Relaxed structures from a DFT study of a Si vacancy near the interface of pseudomorphic Si0.75Ge0.25 on Si(001)

They can include metastable forms and reference structures, such as a clean host or a free molecule. Learned potentials proposed many of the starting structures, and made any amorphous part.

A periodic cell (Ge30Si209, charge -3, net moment 1 μB), relaxed in r2SCAN:
239
Lattice="12.174 0 0 0 12.174 0 0 0 32.9198" pbc="T T T"
Si 7.922 0.582 0.676
Si 11.574 1.837 0.679
Si 3.047 3.015 0.696
Si 6.688 4.27 0.675
Ge 10.351 5.457 0.701
Si 1.834 6.666 0.695
Si 5.474 7.906 0.692
Ge 9.126 9.119 0.703
Ge 0.634 10.292 0.679
Si 4.275 11.548 0.704
Si 6.111 6.093 2.046
Ge 0.018 0.011 2.082
Si 3.664 1.201 2.073
Ge 7.316 2.429 2.075
Si 10.976 3.618 2.098
Si 2.413 4.835 2.052
Si 9.754 7.295 2.113
Si 1.234 8.464 2.101
Si 4.86 9.722 2.08
Si 8.477 10.964 2.083
Ge 4.251 5.492 3.435
Si 7.912 6.705 3.435
Si 1.867 0.606 3.466
Si 5.471 1.793 3.458
Si 9.167 3.025 3.473
Si 0.606 4.271 3.456
Si 11.581 7.89 3.475
Si 3.04 9.131 3.465
Si 6.672 10.347 3.459
Ge 10.308 11.565 3.497
Si 6.087 0.001 4.843
Si 3.612 7.317 4.844
Si 7.297 8.515 4.794
Si 10.974 9.708 4.832
Si 2.467 10.972 4.828
Si 9.72 1.243 4.896
Ge 1.21 2.432 4.872
Ge 4.87 3.623 4.88
Ge 8.531 4.875 4.855
Si 0.004 6.074 4.858
Si 7.884 0.648 6.232
Si 1.819 6.689 6.231
Ge 5.479 7.894 6.215
Ge 9.133 9.089 6.213
Ge 0.617 10.376 6.232
Si 4.258 11.623 6.211
Si 11.53 1.835 6.279
Si 3.028 3.056 6.292
Si 6.704 4.26 6.272
Si 10.378 5.473 6.259
Si 3.651 1.235 7.634
Si 7.298 2.449 7.635
Si 2.424 4.886 7.634
Si 6.077 6.062 7.638
Si 9.718 7.258 7.632
Si 1.206 8.507 7.595
Ge 4.88 9.798 7.617
Ge 8.535 10.988 7.631
Si 12.168 0.041 7.657
Si 10.95 3.662 7.652
Si 1.825 0.651 9.008
Si 5.468 1.873 9
Si 9.114 3.053 9.018
Si 0.604 4.286 9.015
Si 4.254 5.463 9.003
Si 7.898 6.668 8.993
Ge 11.549 7.934 9.018
Ge 2.999 9.161 9.017
Si 6.707 10.377 9.026
Si 10.369 11.6 9.046
Ge 6.114 0.054 10.408
Si 9.724 1.241 10.397
Si 1.241 2.478 10.383
Si 4.855 3.668 10.405
Si 8.472 4.868 10.383
Si 0.016 6.096 10.404
Ge 3.65 7.286 10.429
Ge 7.308 8.523 10.401
Si 10.945 9.783 10.431
Si 2.369 11.007 10.392
Si 7.945 0.672 11.829
Ge 11.58 1.836 11.782
Si 3.028 3.093 11.787
Si 6.667 4.29 11.788
Ge 10.309 5.539 11.762
Si 1.796 6.703 11.816
Si 5.488 7.897 11.82
Si 9.129 9.19 11.806
Si 0.598 10.37 11.793
Ge 4.208 11.605 11.785
Si 3.599 1.276 13.164
Si 7.319 2.507 13.179
Ge 10.948 3.704 13.222
Si 2.425 4.904 13.189
Si 6.065 6.092 13.204
Si 9.689 7.368 13.172
Si 1.222 8.552 13.154
Ge 4.866 9.735 13.203
Si 8.524 11.006 13.183
Si 0 12.166 13.19
Si 1.821 0.613 14.541
Ge 5.456 1.871 14.551
Si 9.092 3.146 14.606
Si 0.629 4.323 14.582
Si 4.22 5.532 14.589
Si 7.892 6.73 14.553
Ge 11.539 7.984 14.553
Si 3.006 9.135 14.578
Si 6.717 10.387 14.567
Si 10.347 11.591 14.556
Si 6.073 0.013 15.936
Ge 9.716 1.27 15.943
Ge 1.218 2.46 15.941
Si 7.297 8.549 15.914
Si 2.421 10.975 15.915
Si 4.85 3.719 15.954
Si 8.536 4.979 16
Ge 12.168 6.135 16.015
Si 3.58 7.347 15.995
Si 10.933 9.808 15.971
Si 7.87 0.619 17.315
Si 3.047 3.109 17.339
Si 6.689 4.302 17.298
Si 5.468 7.94 17.276
Si 9.1 9.139 17.303
Si 0.617 10.397 17.306
Si 4.245 11.581 17.285
Si 11.551 1.898 17.351
Si 10.318 5.638 17.455
Si 1.761 6.845 17.459
Si 4.875 9.755 18.647
Si 8.534 10.974 18.644
Si 12.144 0.035 18.652
Si 3.642 1.241 18.656
Si 7.299 2.458 18.652
Si 10.94 3.732 18.697
Si 2.388 4.937 18.698
Si 6.068 6.111 18.653
Si 9.812 7.533 18.883
Si 1.023 8.673 18.875
Si 1.806 0.643 20.01
Si 5.482 1.821 20.011
Si 9.152 2.965 20.023
Si 4.249 5.5 20.023
Si 7.911 6.686 19.993
Si 3.038 9.17 19.987
Si 6.72 10.318 20.002
Si 10.448 11.268 19.989
Si 0.544 4.434 20.08
Si 11.258 8.828 20.689
Si 9.8 1.039 21.294
Si 1.189 2.505 21.349
Si 4.87 3.652 21.363
Si 8.543 4.834 21.355
Si 12.072 6.378 21.382
Si 3.622 7.326 21.369
Si 7.309 8.479 21.383
Si 2.439 10.968 21.373
Si 6.109 12.148 21.352
Si 9.328 8.982 22.491
Si 0.538 10.12 22.484
Si 7.969 0.531 22.686
Si 11.573 1.743 22.683
Si 3.042 3.024 22.713
Si 6.716 4.226 22.711
Si 10.377 5.436 22.721
Si 1.807 6.666 22.73
Si 5.47 7.888 22.715
Si 4.282 11.547 22.71
Si 8.625 10.809 23.935
Si 0.008 12.002 23.926
Si 7.334 2.371 24.044
Si 10.963 3.578 24.047
Si 3.661 1.187 24.062
Si 2.444 4.841 24.072
Si 6.094 6.054 24.071
Si 9.729 7.258 24.054
Si 1.247 8.509 24.058
Si 4.885 9.713 24.072
Si 1.805 0.516 25.352
Si 5.501 1.782 25.411
Si 9.144 2.99 25.42
Si 0.612 4.207 25.412
Si 4.273 5.437 25.431
Si 7.925 6.655 25.431
Si 11.578 7.87 25.398
Si 3.061 9.101 25.432
Si 6.773 10.287 25.358
Si 10.376 11.494 25.361
Si 9.761 1.146 26.75
Si 1.22 2.358 26.741
Si 6.13 12.112 26.743
Si 4.891 3.605 26.78
Si 8.529 4.819 26.782
Si 0.006 6.045 26.769
Si 3.667 7.269 26.785
Si 7.319 8.484 26.779
Si 10.973 9.693 26.765
Si 2.45 10.925 26.778
Si 7.934 0.563 28.127
Si 11.576 1.778 28.126
Si 3.05 2.987 28.117
Si 10.357 5.436 28.138
Si 1.834 6.657 28.135
Si 5.493 7.879 28.142
Si 9.148 9.098 28.139
Si 0.621 10.312 28.135
Si 4.29 11.529 28.122
Si 6.707 4.216 28.151
Si 3.675 1.18 29.497
Si 7.318 2.386 29.504
Si 10.969 3.609 29.501
Si 2.446 4.824 29.487
Si 6.094 6.05 29.506
Si 9.745 7.266 29.499
Si 1.23 8.488 29.501
Si 4.882 9.705 29.498
Si 8.534 10.922 29.507
Si 0.017 12.138 29.501
Si 1.844 0.578 30.864
Si 5.489 1.797 30.877
Si 9.139 3.008 30.869
Si 0.625 4.23 30.862
Si 4.262 5.446 30.868
Si 7.915 6.669 30.865
Si 11.572 7.879 30.857
Si 3.06 9.098 30.866
Si 6.701 10.323 30.867
Si 10.362 11.546 30.866
Si 9.754 1.192 32.244
Si 1.233 2.409 32.233
Si 4.869 3.626 32.242
Si 8.506 4.838 32.219
Si 0.029 6.066 32.223
Si 3.656 7.275 32.244
Si 7.283 8.49 32.226
Si 10.961 9.709 32.203
Si 2.481 10.934 32.223
Si 6.095 12.145 32.243

A periodic cell (Ge30Si209, charge -3, net moment 1 μB), relaxed in r2SCAN:
239
Lattice="12.174 0 0 0 12.174 0 0 0 32.9198" pbc="T T T"
Si 7.935 0.604 0.674
Si 11.585 1.86 0.674
Si 3.058 3.041 0.694
Si 6.699 4.293 0.678
Ge 10.362 5.481 0.704
Si 1.851 6.694 0.695
Si 5.49 7.934 0.695
Ge 9.141 9.141 0.702
Ge 0.653 10.316 0.672
Si 4.293 11.577 0.696
Si 6.116 6.112 2.048
Ge 0.025 0.028 2.076
Si 3.67 1.221 2.069
Ge 7.321 2.446 2.075
Si 10.981 3.634 2.096
Si 2.417 4.855 2.051
Si 9.759 7.313 2.115
Si 1.242 8.485 2.1
Si 4.869 9.746 2.078
Si 8.483 10.981 2.081
Ge 4.256 5.5 3.434
Si 7.917 6.713 3.436
Si 1.873 0.614 3.461
Si 5.477 1.8 3.458
Si 9.172 3.032 3.473
Si 0.611 4.279 3.455
Si 11.588 7.898 3.474
Si 3.049 9.141 3.463
Si 6.679 10.356 3.46
Ge 10.316 11.571 3.493
Si 6.086 0.003 4.842
Si 3.609 7.319 4.842
Si 7.294 8.515 4.794
Si 10.972 9.709 4.831
Si 2.465 10.975 4.825
Si 9.72 1.243 4.894
Ge 1.208 2.435 4.869
Ge 4.867 3.625 4.878
Ge 8.529 4.876 4.856
Si 0.001 6.076 4.857
Si 7.884 0.638 6.23
Si 1.817 6.681 6.231
Ge 5.475 7.881 6.214
Ge 9.131 9.079 6.211
Ge 0.617 10.367 6.229
Si 4.256 11.613 6.21
Si 11.53 1.826 6.277
Si 3.026 3.048 6.291
Si 6.7 4.251 6.273
Si 10.375 5.465 6.26
Si 3.643 1.22 7.631
Si 7.289 2.433 7.633
Si 2.414 4.873 7.635
Si 6.064 6.046 7.64
Si 9.705 7.244 7.633
Si 1.195 8.493 7.594
Ge 4.865 9.778 7.614
Ge 8.523 10.971 7.628
Si 12.16 0.024 7.654
Si 10.942 3.647 7.651
Si 1.818 0.624 9.005
Si 5.46 1.847 8.998
Si 9.107 3.028 9.014
Si 0.596 4.262 9.016
Si 4.242 5.437 9.007
Si 7.885 6.645 8.995
Ge 11.539 7.91 9.018
Ge 2.986 9.133 9.019
Si 6.691 10.347 9.02
Si 10.359 11.571 9.038
Ge 6.088 0.016 10.4
Si 9.707 1.205 10.386
Si 1.227 2.445 10.378
Si 4.84 3.634 10.406
Si 8.457 4.836 10.38
Si 12.173 6.067 10.406
Ge 3.627 7.253 10.437
Ge 7.282 8.494 10.404
Si 10.925 9.754 10.43
Si 2.352 10.976 10.394
Si 7.924 0.617 11.808
Ge 11.563 1.788 11.769
Si 3.015 3.041 11.787
Si 6.655 4.25 11.785
Ge 10.292 5.501 11.762
Si 1.774 6.656 11.828
Si 5.462 7.864 11.828
Si 9.108 9.151 11.803
Si 0.579 10.332 11.791
Ge 4.189 11.565 11.793
Si 3.567 1.223 13.181
Si 7.288 2.438 13.151
Ge 10.924 3.648 13.205
Si 2.405 4.838 13.19
Si 6.046 6.051 13.199
Si 9.66 7.327 13.171
Si 1.199 8.512 13.155
Ge 4.834 9.698 13.224
Si 8.493 10.959 13.181
Si 12.147 12.12 13.189
Ge 5.437 1.815 14.547
Ge 11.515 7.935 14.546
Si 10.318 11.538 14.55
Si 1.781 0.55 14.561
Si 9.06 3.056 14.562
Si 0.608 4.222 14.575
Si 4.206 5.472 14.577
Si 7.863 6.694 14.559
Si 2.966 9.095 14.599
Si 6.693 10.346 14.582
Ge 9.681 1.206 15.941
Si 4.826 3.658 15.949
Si 8.475 4.871 15.928
Si 7.27 8.514 15.944
Ge 1.163 2.367 15.99
Ge 12.158 6.055 15.958
Si 3.58 7.288 15.972
Si 10.897 9.754 15.969
Si 2.359 10.921 15.964
Si 6.038 12.141 15.952
Si 7.84 0.583 17.323
Si 3.031 3.026 17.334
Si 6.655 4.261 17.296
Si 10.292 5.446 17.307
Si 5.426 7.913 17.299
Si 9.086 9.113 17.328
Si 4.2 11.541 17.299
Si 11.492 1.742 17.413
Si 1.771 6.72 17.397
Si 0.533 10.327 17.366
Si 3.596 1.18 18.687
Si 7.261 2.431 18.663
Si 10.918 3.635 18.677
Si 2.411 4.857 18.682
Si 6.058 6.086 18.657
Si 9.729 7.273 18.672
Si 4.79 9.726 18.676
Si 8.466 10.953 18.685
Si 1.05 8.516 18.798
Si 12.025 12.058 18.818
Si 5.441 1.804 20.029
Si 9.094 3.045 20.028
Si 0.588 4.243 20.025
Si 4.245 5.482 20.024
Si 7.883 6.72 20.003
Si 2.959 9.126 20.046
Si 6.642 10.313 20.011
Si 1.755 0.552 20.052
Si 11.344 7.992 20.236
Si 10.187 11.355 20.255
Si 9.691 1.203 21.362
Si 1.193 2.415 21.381
Si 4.868 3.654 21.375
Si 8.535 4.9 21.364
Si 0.011 6.091 21.352
Si 3.718 7.336 21.382
Si 7.586 8.626 21.355
Si 2.262 10.892 21.446
Si 6.05 12.146 21.381
Si 10.035 9.438 22.052
Si 7.895 0.604 22.748
Si 11.539 1.797 22.732
Si 3.037 3.044 22.725
Si 6.713 4.281 22.719
Si 10.384 5.49 22.735
Si 1.857 6.724 22.718
Si 5.645 7.98 22.656
Si 0.314 10.245 22.744
Si 4.189 11.539 22.719
Si 9.886 7.507 23.849
Si 8.738 10.879 23.861
Si 6.153 6.144 24.047
Si 3.668 1.219 24.079
Si 7.317 2.453 24.077
Si 10.976 3.648 24.075
Si 2.463 4.892 24.072
Si 1.255 8.553 24.089
Si 4.947 9.749 24.053
Si 0.022 12.155 24.094
Si 8.054 6.802 25.291
Si 6.859 10.358 25.299
Si 1.847 0.622 25.435
Si 5.504 1.836 25.429
Si 9.153 3.058 25.435
Si 0.636 4.272 25.432
Si 4.317 5.508 25.407
Si 11.605 7.907 25.417
Si 3.112 9.141 25.412
Si 10.353 11.597 25.425
Si 8.574 4.946 26.718
Si 7.371 8.547 26.724
Si 6.17 12.154 26.723
Si 9.766 1.235 26.802
Si 1.252 2.451 26.796
Si 4.906 3.676 26.776
Si 0.03 6.098 26.795
Si 3.695 7.318 26.781
Si 10.993 9.754 26.764
Si 2.484 10.963 26.777
Si 7.938 0.623 28.145
Si 3.084 3.067 28.146
Si 6.749 4.304 28.106
Si 10.375 5.487 28.143
Si 1.866 6.708 28.143
Si 5.543 7.929 28.107
Si 9.17 9.147 28.131
Si 0.646 10.357 28.131
Si 4.329 11.57 28.11
Si 11.597 1.846 28.156
Si 0.04 0.008 29.501
Si 3.702 1.225 29.487
Si 7.331 2.463 29.487
Si 10.981 3.667 29.52
Si 2.469 4.888 29.512
Si 6.119 6.104 29.49
Si 9.762 7.316 29.499
Si 1.252 8.535 29.503
Si 4.916 9.743 29.481
Si 8.552 10.968 29.504
Si 1.87 0.618 30.858
Si 5.509 1.85 30.867
Si 9.149 3.049 30.872
Si 0.642 4.278 30.873
Si 4.294 5.497 30.872
Si 7.933 6.708 30.863
Si 11.592 7.917 30.856
Si 3.091 9.136 30.856
Si 6.723 10.359 30.864
Si 10.382 11.581 30.863
Si 6.112 0.011 32.231
Si 9.763 1.224 32.24
Si 1.246 2.442 32.23
Si 4.88 3.665 32.242
Si 8.515 4.874 32.222
Si 0.04 6.107 32.231
Si 3.675 7.316 32.246
Si 7.297 8.523 32.225
Si 10.976 9.742 32.202
Si 2.502 10.968 32.215

A periodic cell (Ge30Si209, charge -3, net moment 1 μB), relaxed in r2SCAN:
239
Lattice="12.174 0 0 0 12.174 0 0 0 32.9198" pbc="T T T"
Si 7.911 0.617 0.672
Si 11.556 1.874 0.678
Si 3.032 3.049 0.695
Si 6.672 4.304 0.673
Ge 10.334 5.493 0.699
Si 1.824 6.701 0.697
Si 5.466 7.943 0.694
Ge 9.117 9.151 0.701
Ge 0.625 10.324 0.679
Si 4.267 11.584 0.7
Si 6.102 6.122 2.047
Ge 0.008 0.041 2.078
Si 3.655 1.23 2.071
Ge 7.305 2.458 2.072
Si 10.962 3.649 2.097
Si 2.402 4.863 2.053
Si 9.745 7.324 2.115
Si 1.227 8.492 2.103
Si 4.854 9.754 2.079
Si 8.469 10.993 2.079
Ge 4.247 5.502 3.434
Si 7.909 6.716 3.435
Si 1.863 0.616 3.463
Si 5.467 1.804 3.457
Si 9.161 3.036 3.473
Si 0.6 4.282 3.455
Si 11.579 7.899 3.475
Si 3.04 9.142 3.464
Si 6.671 10.359 3.459
Ge 10.306 11.574 3.494
Si 6.086 0.006 4.841
Si 3.611 7.321 4.844
Si 7.295 8.52 4.793
Si 10.973 9.712 4.832
Si 2.465 10.976 4.826
Si 9.72 1.248 4.893
Ge 1.209 2.438 4.869
Ge 4.869 3.629 4.878
Ge 8.532 4.881 4.857
Si 0.004 6.079 4.859
Si 7.89 0.635 6.228
Si 1.825 6.677 6.234
Ge 5.483 7.878 6.214
Ge 9.138 9.074 6.212
Ge 0.623 10.36 6.232
Si 4.262 11.608 6.209
Si 11.537 1.821 6.276
Si 3.033 3.044 6.292
Si 6.708 4.248 6.272
Si 10.386 5.459 6.261
Si 3.658 1.216 7.63
Si 7.307 2.431 7.63
Si 2.434 4.869 7.638
Si 6.084 6.044 7.64
Si 9.726 7.239 7.633
Si 1.211 8.488 7.599
Ge 4.882 9.775 7.615
Ge 8.54 10.969 7.625
Si 0.002 0.02 7.654
Si 10.965 3.642 7.652
Si 1.838 0.614 9.006
Si 5.482 1.838 8.994
Si 9.133 3.015 9.01
Si 0.624 4.247 9.022
Si 4.269 5.428 9.008
Si 7.912 6.631 8.994
Ge 11.561 7.894 9.024
Ge 3.008 9.123 9.024
Si 6.715 10.34 9.017
Si 10.381 11.559 9.038
Ge 6.123 0.01 10.396
Si 9.739 1.195 10.386
Si 1.265 2.43 10.388
Si 4.876 3.625 10.404
Si 8.496 4.821 10.377
Si 0.031 6.049 10.413
Ge 3.66 7.242 10.44
Ge 7.321 8.486 10.395
Si 10.957 9.743 10.43
Si 2.382 10.969 10.396
Si 7.961 0.601 11.81
Ge 11.598 1.769 11.771
Si 3.064 3.024 11.794
Si 6.703 4.221 11.78
Ge 10.329 5.473 11.771
Si 1.812 6.632 11.834
Si 5.508 7.851 11.817
Si 9.145 9.135 11.804
Si 0.614 10.315 11.794
Ge 4.227 11.559 11.787
Si 3.64 1.214 13.195
Si 7.34 2.417 13.166
Ge 10.961 3.617 13.221
Si 2.446 4.813 13.201
Si 6.106 6.03 13.173
Si 9.707 7.308 13.168
Si 1.241 8.492 13.154
Ge 4.891 9.691 13.204
Si 8.543 10.946 13.181
Si 0.017 12.106 13.192
Si 1.839 0.549 14.543
Si 4.281 5.441 14.549
Si 7.912 6.665 14.55
Ge 11.558 7.914 14.549
Ge 5.519 1.778 14.591
Si 9.109 3.01 14.595
Si 0.645 4.186 14.591
Si 3.031 9.079 14.569
Si 6.742 10.332 14.576
Si 10.366 11.521 14.558
Si 8.522 4.846 15.931
Si 3.667 7.262 15.919
Si 7.322 8.493 15.915
Si 2.444 10.919 15.912
Ge 9.739 1.159 15.995
Ge 1.2 2.326 16.015
Si 4.89 3.647 15.953
Ge 0.019 6.026 15.962
Si 10.954 9.739 15.971
Si 6.16 12.1 16.013
Si 3.081 3.03 17.319
Si 6.722 4.221 17.317
Si 10.329 5.399 17.329
Si 1.872 6.681 17.317
Si 5.489 7.895 17.277
Si 9.116 9.094 17.308
Si 0.632 10.352 17.302
Si 4.263 11.536 17.282
Si 7.98 0.456 17.458
Si 11.555 1.656 17.48
Si 9.768 7.272 18.641
Si 1.202 8.507 18.635
Si 4.859 9.719 18.646
Si 3.678 1.2 18.654
Si 7.351 2.376 18.682
Si 10.953 3.579 18.698
Si 2.442 4.855 18.668
Si 6.106 6.071 18.654
Si 8.714 10.809 18.882
Si 12.098 11.944 18.897
Si 1.829 0.629 19.992
Si 5.497 1.81 20.019
Si 0.579 4.339 20.02
Si 4.266 5.49 20.013
Si 7.936 6.674 20.009
Si 11.467 8.203 19.984
Si 3.015 9.161 19.999
Si 6.697 10.312 19.987
Si 9.183 2.878 20.083
Si 10.66 10.646 20.69
Si 8.545 4.808 21.349
Si 12.111 6.263 21.291
Si 9.84 0.934 21.376
Si 1.192 2.474 21.355
Si 4.873 3.656 21.363
Si 3.632 7.334 21.353
Si 7.301 8.517 21.374
Si 2.432 11.004 21.377
Si 6.12 12.158 21.367
Si 9.203 9.361 22.485
Si 0.414 10.5 22.487
Si 7.935 0.641 22.728
Si 11.533 1.872 22.72
Si 3.023 3.083 22.707
Si 6.697 4.285 22.716
Si 10.339 5.563 22.682
Si 1.77 6.772 22.683
Si 5.459 7.936 22.711
Si 4.271 11.595 22.712
Si 9.732 7.478 23.925
Si 1.114 8.671 23.929
Si 10.949 3.729 24.046
Si 2.406 4.934 24.043
Si 0.009 0.048 24.051
Si 3.644 1.253 24.067
Si 7.296 2.464 24.07
Si 6.077 6.121 24.063
Si 4.856 9.77 24.07
Si 8.494 10.973 24.058
Si 1.815 0.65 25.429
Si 5.467 1.866 25.428
Si 9.128 3.098 25.412
Si 0.596 4.313 25.419
Si 4.239 5.522 25.411
Si 7.936 6.789 25.352
Si 11.539 7.986 25.358
Si 2.967 9.193 25.353
Si 6.68 10.381 25.433
Si 10.337 11.609 25.398
Si 8.518 4.944 26.74
Si 12.153 6.159 26.747
Si 3.607 7.367 26.738
Si 6.07 0.035 26.787
Si 9.734 1.26 26.77
Si 1.209 2.484 26.781
Si 4.849 3.697 26.778
Si 7.293 8.555 26.777
Si 10.942 9.786 26.764
Si 2.423 10.995 26.777
Si 7.905 0.649 28.135
Si 11.557 1.867 28.141
Si 3.033 3.085 28.149
Si 6.69 4.315 28.117
Si 10.338 5.525 28.121
Si 1.805 6.744 28.125
Si 5.448 7.948 28.113
Si 9.122 9.169 28.137
Si 0.595 10.383 28.135
Si 4.245 11.597 28.148
Si 12.169 0.036 29.501
Si 3.639 1.253 29.51
Si 7.292 2.479 29.491
Si 10.945 3.696 29.5
Si 2.419 4.917 29.497
Si 6.057 6.123 29.489
Si 9.724 7.338 29.497
Si 1.209 8.561 29.503
Si 4.863 9.765 29.497
Si 8.513 10.995 29.503
Si 1.818 0.636 30.875
Si 5.47 1.859 30.87
Si 9.116 3.074 30.862
Si 0.603 4.296 30.866
Si 4.244 5.509 30.873
Si 7.888 6.727 30.852
Si 11.555 7.935 30.857
Si 3.045 9.151 30.867
Si 6.686 10.376 30.863
Si 10.344 11.601 30.864
Si 6.081 0.025 32.235
Si 9.734 1.248 32.236
Si 1.209 2.465 32.234
Si 4.847 3.678 32.241
Si 8.482 4.895 32.214
Si 0.01 6.122 32.229
Si 7.269 8.54 32.223
Si 10.947 9.76 32.203
Si 2.467 10.984 32.224
Si 3.642 7.329 32.251

A periodic cell (Ge30Si209, charge -3, net moment 1 μB), relaxed in r2SCAN:
239
Lattice="12.174 0 0 0 12.174 0 0 0 32.9198" pbc="T T T"
Si 7.915 0.598 0.683
Si 11.562 1.856 0.688
Si 3.038 3.033 0.707
Si 6.68 4.287 0.686
Ge 10.344 5.476 0.71
Si 1.83 6.686 0.705
Si 5.471 7.927 0.702
Ge 9.121 9.135 0.707
Ge 0.629 10.309 0.684
Si 4.268 11.565 0.712
Ge 0.013 0.026 2.084
Si 3.659 1.216 2.079
Ge 7.311 2.443 2.08
Si 10.969 3.634 2.105
Si 2.406 4.851 2.059
Si 6.106 6.109 2.053
Si 9.749 7.311 2.118
Si 1.23 8.481 2.107
Si 4.857 9.739 2.086
Si 8.472 10.978 2.086
Ge 4.248 5.497 3.438
Si 7.91 6.711 3.437
Si 1.864 0.611 3.467
Si 5.47 1.798 3.46
Si 9.163 3.031 3.477
Si 0.603 4.276 3.46
Si 11.58 7.895 3.477
Si 3.039 9.136 3.467
Si 6.671 10.353 3.462
Ge 10.307 11.569 3.497
Si 6.088 0.004 4.841
Si 3.611 7.319 4.844
Si 7.296 8.517 4.794
Si 10.973 9.71 4.831
Si 2.466 10.974 4.827
Si 9.721 1.244 4.894
Ge 1.21 2.435 4.87
Ge 4.87 3.626 4.879
Ge 8.531 4.879 4.856
Si 0.003 6.077 4.858
Si 7.888 0.64 6.227
Si 1.821 6.683 6.23
Ge 5.48 7.884 6.21
Ge 9.136 9.08 6.209
Ge 0.62 10.368 6.229
Si 4.261 11.616 6.206
Si 11.535 1.827 6.275
Si 3.031 3.049 6.289
Si 6.706 4.253 6.269
Si 10.381 5.466 6.257
Si 3.656 1.225 7.625
Si 7.304 2.439 7.626
Si 10.958 3.651 7.645
Si 2.428 4.877 7.63
Si 6.08 6.052 7.632
Si 9.722 7.248 7.628
Si 1.209 8.498 7.591
Ge 4.881 9.785 7.607
Ge 8.538 10.976 7.623
Si -0.001 0.028 7.651
Si 1.833 0.63 8.998
Si 5.477 1.853 8.986
Si 9.126 3.03 9.005
Si 0.613 4.266 9.009
Si 4.261 5.445 8.995
Si 7.904 6.648 8.984
Ge 11.556 7.914 9.013
Ge 3.005 9.144 9.009
Si 6.71 10.354 9.011
Si 10.376 11.576 9.034
Ge 6.116 0.026 10.386
Si 9.732 1.213 10.38
Si 1.252 2.453 10.37
Si 4.867 3.644 10.39
Si 8.486 4.842 10.364
Si 0.026 6.074 10.397
Ge 3.658 7.267 10.419
Ge 7.314 8.501 10.388
Si 10.952 9.761 10.423
Si 2.378 10.987 10.385
Ge 10.319 5.506 11.749
Si 7.949 0.627 11.8
Ge 11.591 1.797 11.76
Si 3.045 3.057 11.77
Si 6.688 4.252 11.764
Si 1.81 6.672 11.807
Si 5.498 7.87 11.807
Si 9.136 9.159 11.793
Si 0.608 10.341 11.782
Ge 4.221 11.58 11.776
Si 7.32 2.451 13.143
Si 1.238 8.522 13.14
Si 3.614 1.246 13.162
Ge 10.955 3.657 13.194
Si 2.448 4.863 13.166
Si 6.094 6.055 13.169
Si 9.697 7.335 13.157
Ge 4.88 9.71 13.192
Si 8.529 10.971 13.168
Si 0.012 12.134 13.178
Si 1.834 0.575 14.532
Ge 5.477 1.831 14.549
Si 0.648 4.256 14.54
Si 4.266 5.474 14.546
Si 7.901 6.698 14.54
Ge 11.553 7.943 14.529
Si 10.355 11.556 14.534
Si 9.091 3.069 14.555
Si 3.023 9.103 14.563
Si 6.728 10.358 14.563
Ge 9.721 1.222 15.931
Ge 1.225 2.413 15.939
Si 8.515 4.888 15.925
Ge 0.017 6.066 15.949
Si 3.654 7.291 15.925
Si 7.307 8.521 15.913
Si 10.945 9.771 15.942
Si 2.439 10.941 15.911
Si 6.092 12.151 15.945
Si 4.872 3.681 15.952
Si 7.894 0.576 17.329
Si 11.559 1.812 17.345
Si 3.069 3.051 17.327
Si 6.705 4.275 17.306
Si 10.321 5.473 17.319
Si 1.855 6.716 17.326
Si 5.479 7.921 17.285
Si 9.119 9.122 17.285
Si 0.62 10.36 17.282
Si 4.258 11.55 17.292
Si 3.646 1.199 18.669
Si 7.31 2.428 18.662
Si 10.948 3.652 18.675
Si 2.434 4.88 18.677
Si 6.105 6.109 18.668
Si 9.787 7.332 18.667
Si 1.173 8.529 18.668
Si 4.868 9.734 18.674
Si 8.569 10.941 18.684
Si 12.131 12.135 18.683
Si 1.796 0.596 20.018
Si 5.479 1.812 20.02
Si 9.149 2.973 20.04
Si 0.582 4.333 20.036
Si 4.27 5.497 20.022
Si 7.949 6.719 20.018
Si 3.009 9.153 20.014
Si 6.725 10.323 20.018
Si 11.471 8.216 20.072
Si 10.447 11.255 20.095
Si 9.778 1.058 21.323
Si 12.133 6.248 21.316
Si 1.19 2.454 21.358
Si 4.871 3.653 21.37
Si 8.545 4.855 21.358
Si 3.668 7.337 21.375
Si 7.455 8.563 21.421
Si 2.287 10.92 21.415
Si 6.074 12.146 21.375
Si 0.308 10.262 22.643
Si 7.929 0.569 22.719
Si 11.546 1.794 22.716
Si 3.028 3.049 22.716
Si 6.71 4.261 22.72
Si 10.364 5.519 22.713
Si 1.807 6.738 22.713
Si 5.542 7.941 22.702
Si 9.425 9.236 22.653
Si 4.198 11.544 22.701
Si 10.955 3.657 24.048
Si 3.639 1.211 24.069
Si 7.316 2.417 24.061
Si 2.42 4.892 24.059
Si 6.097 6.099 24.071
Si 9.74 7.358 24.057
Si 1.181 8.575 24.056
Si 4.869 9.742 24.073
Si 8.548 10.911 24.07
Si 12.168 12.129 24.06
Si 1.808 0.604 25.425
Si 5.478 1.821 25.42
Si 9.134 3.049 25.427
Si 0.603 4.261 25.426
Si 4.257 5.487 25.42
Si 7.93 6.706 25.425
Si 11.568 7.905 25.44
Si 3.029 9.133 25.418
Si 6.702 10.353 25.427
Si 10.342 11.58 25.444
Si 6.084 -0.001 26.793
Si 9.739 1.228 26.803
Si 1.217 2.436 26.789
Si 4.868 3.653 26.779
Si 8.518 4.872 26.789
Si 12.171 6.084 26.799
Si 3.647 7.311 26.785
Si 7.302 8.523 26.79
Si 10.956 9.742 26.792
Si 2.437 10.96 26.788
Si 5.477 7.909 28.148
Si 7.907 0.616 28.156
Si 11.568 1.836 28.161
Si 3.045 3.048 28.15
Si 6.691 4.258 28.151
Si 10.343 5.472 28.157
Si 1.828 6.695 28.154
Si 9.129 9.135 28.155
Si 0.61 10.35 28.152
Si 4.257 11.571 28.157
Si 0.006 0.003 29.515
Si 3.65 1.224 29.521
Si 7.293 2.434 29.522
Si 10.956 3.655 29.531
Si 2.441 4.874 29.517
Si 6.078 6.083 29.514
Si 9.732 7.302 29.512
Si 1.221 8.525 29.516
Si 4.871 9.737 29.508
Si 8.519 10.962 29.518
Si 1.827 0.613 30.885
Si 5.472 1.828 30.893
Si 9.122 3.04 30.884
Si 0.617 4.267 30.883
Si 4.258 5.481 30.89
Si 7.902 6.696 30.873
Si 11.563 7.909 30.867
Si 3.053 9.126 30.878
Si 6.69 10.351 30.877
Si 10.351 11.575 30.875
Si 1.218 2.439 32.249
Si 8.495 4.867 32.232
Si 0.02 6.099 32.238
Si 7.274 8.516 32.233
Si 10.953 9.736 32.21
Si 2.473 10.962 32.232
Si 9.741 1.219 32.252
Si 4.857 3.654 32.258
Si 3.65 7.306 32.26
Si 6.085 12.171 32.252
